Relaxed point defects in ScCoC2 (P4/nmm)

Each is one defect in a periodic cell, named by the atoms that it adds and removes. Nearby atoms may have rearranged, and its site needn't be the most stable one. Unless it was free, the lattice is the bulk crystal's, which may come from another functional.

Cu in place of one Sc atom (C32Co16CuSc15), relaxed in r2SCAN:
64
Lattice="-6.6778 -6.6778 0 6.6778 -6.6778 0 0 6.6778 7.1728" pbc="T T T"
Co -0.836 -9.187 0.016
Co 2.506 -9.187 0.016
Co -2.509 -7.514 0.016
Co 0.835 -7.516 0
Co 4.178 -7.514 0.016
Co -0.838 -5.843 0
Co 2.508 -5.843 0
Co -2.509 -4.172 0.016
Co 0.835 -4.17 0
Co 4.178 -4.172 0.016
Co -0.836 -2.499 0.016
Co 2.506 -2.499 0.016
C -5.843 -5.843 0.998
C -2.504 -9.182 1.093
C 0.835 -9.176 1.08
C -2.498 -5.843 1.08
C 0.835 -5.843 1.065
C 4.168 -5.843 1.08
C -2.504 -2.504 1.093
C 0.835 -2.51 1.08
C 0.835 0.835 2.382
C 0.835 -9.196 2.495
Sc -0.835 -7.512 2.486
Sc 2.504 -7.512 2.486
C -2.518 -5.843 2.495
C 0.835 -5.843 2.482
C 4.188 -5.843 2.495
Sc -4.184 -4.184 2.5
Sc -0.835 -4.174 2.486
Sc 2.504 -4.174 2.486
Sc 5.853 -4.184 2.5
C -2.504 -2.504 2.504
C 0.835 -2.49 2.495
C 4.174 -2.504 2.504
Sc -0.825 -0.825 2.5
Sc 2.494 -0.825 2.5
Cu 0.835 0.835 4.318
C -0.84 -7.518 4.687
Sc -2.544 -5.843 4.706
Sc 0.835 -5.843 4.685
C -4.195 -4.195 4.724
C -0.84 -4.168 4.687
C 2.51 -4.168 4.687
Sc -5.843 -2.544 4.706
Sc -2.504 -2.504 4.704
Sc 0.835 -2.464 4.706
Sc 4.174 -2.504 4.704
C -4.168 -0.84 4.687
C -0.813 -0.813 4.724
C 2.482 -0.813 4.724
Sc -2.464 0.835 4.706
C -0.813 2.482 4.724
C -0.836 -4.173 6.095
C 2.505 -4.173 6.095
C -4.173 -0.836 6.095
C -0.848 -0.848 6.125
C 2.517 -0.848 6.125
C 5.842 -0.836 6.095
C -0.848 2.517 6.125
C 2.517 2.517 6.125
Co -0.842 -5.843 7.148
Co 0.835 -4.166 7.148
Co -5.843 -0.842 7.148
Co -4.166 0.835 7.148

Cu in place of one Co atom (C32Co15CuSc16), relaxed in r2SCAN:
64
Lattice="-6.6778 -6.6778 0 6.6778 -6.6778 0 0 6.6778 7.1728" pbc="T T T"
Co 0.849 -10.859 0.001
Co -0.831 -9.18 0.001
Co 2.508 -9.165 0.005
Co -5.829 -7.5 0.001
Co -2.51 -7.5 0.002
Co 0.841 -7.508 0.001
Co 4.175 -7.508 0.002
Cu -4.17 -5.841 0.001
Co 2.508 -5.841 0.001
Co -2.51 -4.182 0.001
Co 0.841 -4.173 0.001
Co 4.176 -4.173 0.002
Co -0.831 -2.502 0.001
Co 2.508 -2.516 0.005
C -2.502 -9.185 1.084
C 0.84 -9.174 1.084
C -5.962 -5.841 1.115
C -2.378 -5.841 1.115
C 0.843 -5.841 1.079
C 4.173 -5.841 1.079
C -2.502 -2.497 1.084
C 0.84 -2.508 1.084
C 0.839 -9.177 2.495
Sc -0.827 -7.516 2.48
Sc 2.508 -7.504 2.467
C -2.511 -5.841 2.497
C 0.837 -5.841 2.492
C 4.179 -5.841 2.492
Sc -0.827 -4.165 2.48
Sc 2.508 -4.178 2.467
Sc 5.843 -4.165 2.48
Sc -4.17 -4.145 2.505
C -2.5 -2.499 2.495
C 0.839 -2.505 2.495
C 4.178 -2.505 2.495
Sc 2.508 -0.859 2.505
Sc -0.835 -0.838 2.48
C 0.849 0.837 2.497
C -0.834 -7.51 4.681
Sc -2.506 -5.841 4.709
Sc 0.813 -5.841 4.671
C -4.17 -4.17 4.684
C -0.834 -4.171 4.681
C 2.508 -4.182 4.678
Sc -5.845 -2.506 4.695
Sc -2.494 -2.506 4.696
Sc 0.833 -2.498 4.696
Sc 4.183 -2.498 4.696
C -4.17 -0.822 4.678
C -0.828 -0.833 4.681
C 2.508 -0.834 4.684
Sc -2.474 0.837 4.671
Sc 0.845 0.837 4.709
C -0.828 2.507 4.681
C -0.836 -4.173 6.092
C 2.508 -4.049 6.06
C -4.17 -0.955 6.06
C -0.826 -0.831 6.091
C 2.508 -0.828 6.097
C 5.841 -0.831 6.092
C -0.826 2.505 6.091
C 2.508 2.502 6.097
Co -0.816 0.837 7.17
Co 5.832 0.837 7.171

Cu in place of one C atom (C31Co16CuSc16), relaxed in r2SCAN:
64
Lattice="-6.6778 -6.6778 0 6.6778 -6.6778 0 0 6.6778 7.1728" pbc="T T T"
Co -0.839 -9.159 0.022
Co 2.516 -9.159 0.022
Co -2.479 -7.519 0.022
Co 0.839 -7.504 0.038
Co 4.156 -7.519 0.022
Co -0.825 -5.841 0.038
Co 2.502 -5.841 0.038
Co -2.479 -4.163 0.022
Co 0.839 -4.178 0.038
Co 4.156 -4.163 0.022
Co -0.839 -2.523 0.022
Co 2.516 -2.523 0.022
C -5.839 -5.841 0.08
C -2.5 -9.18 1.107
C 0.839 -9.142 1.122
C -2.462 -5.841 1.122
C 0.839 -5.841 1.117
C 4.14 -5.841 1.122
C -2.5 -2.502 1.107
C 0.839 -2.54 1.122
Cu 0.839 0.837 1.939
C 0.839 -9.178 2.525
Sc -0.815 -7.494 2.505
Sc 2.492 -7.494 2.505
C -2.498 -5.841 2.525
C 0.839 -5.841 2.533
C 4.176 -5.841 2.525
Sc -0.815 -4.187 2.505
Sc 2.492 -4.187 2.505
Sc -4.074 -4.076 2.522
Sc 5.752 -4.076 2.522
C -2.5 -2.502 2.531
C 0.839 -2.504 2.525
C 4.178 -2.502 2.531
Sc -0.926 -0.928 2.522
Sc 2.603 -0.928 2.522
C -0.838 -7.518 4.7
Sc -2.519 -5.841 4.719
Sc 0.839 -5.841 4.725
C -4.172 -4.173 4.701
C -0.838 -4.164 4.7
C 2.516 -4.164 4.7
Sc -5.839 -2.521 4.719
Sc -2.5 -2.502 4.744
Sc 0.839 -2.483 4.719
Sc 4.178 -2.502 4.744
C -4.162 -0.84 4.7
C -0.829 -0.83 4.701
C 2.506 -0.83 4.701
Sc -2.481 0.837 4.719
C -0.829 2.504 4.701
Sc 0.839 0.837 4.829
C -0.915 -4.087 6.089
C 2.593 -4.087 6.089
C -4.085 -0.917 6.089
C 5.762 -0.917 6.089
C -0.82 -0.821 6.116
C 2.497 -0.821 6.116
C -0.82 2.495 6.116
C 2.497 2.495 6.116
Co 0.839 -4.082 7.155
Co -4.08 0.837 7.155
Co 5.757 0.837 7.154
Co 0.839 5.756 7.154
